Relaxed surfaces of YRu2Si2 (I4/mmm)

Miller indices refer to the conventional cell with roughly a = 4.2 Å, c = 9.5 Å. A slab's termination, or an adsorbate's site, needn't be the most stable one. Unless it was free, the lattice is the bulk crystal's, which may come from another functional.

A (112) slab (6 Ru, 6 Si and 3 Y atoms), relaxed in RPBE:
15
Lattice="5.6668 0 0 0 5.9434 0 0 0 21.6967" pbc="T T F"
Si 2.936 0 7.778
Ru 1.275 1.561 8.353
Ru 1.275 4.383 8.353
Y 4.025 2.972 8.46
Si 5.192 0 8.927
Si 1.468 2.972 10.217
Y 2.55 0 10.848
Ru 5.383 1.457 10.848
Ru 5.383 4.486 10.848
Si 3.632 2.972 11.48
Si 5.574 0 12.77
Y 1.075 2.972 13.236
Ru 3.825 1.561 13.343
Ru 3.825 4.383 13.343
Si 2.164 0 13.919

A (112) slab with CO added as an adsorbate (1 C, 1 O, 6 Ru, 6 Si and 3 Y atoms), relaxed in RPBE with the first 9 atoms held:
17
Lattice="5.6668 0 0 0 5.9434 0 0 0 21.6967" pbc="T T F"
Si 2.936 0 6.528
Ru 1.275 1.561 7.103
Ru 1.275 4.383 7.103
Y 4.025 2.972 7.21
Si 5.192 0 7.677
Si 1.468 2.972 8.967
Y 2.55 0 9.598
Ru 5.383 1.457 9.598
Ru 5.383 4.486 9.598
Si 3.646 2.972 10.25
Si 5.652 0 11.517
Ru 3.862 1.511 12.126
Y 1.104 2.972 12.141
Ru 3.862 4.432 12.126
Si 2.158 0 12.721
C 4.495 2.972 13.348
O 5.385 2.972 14.213
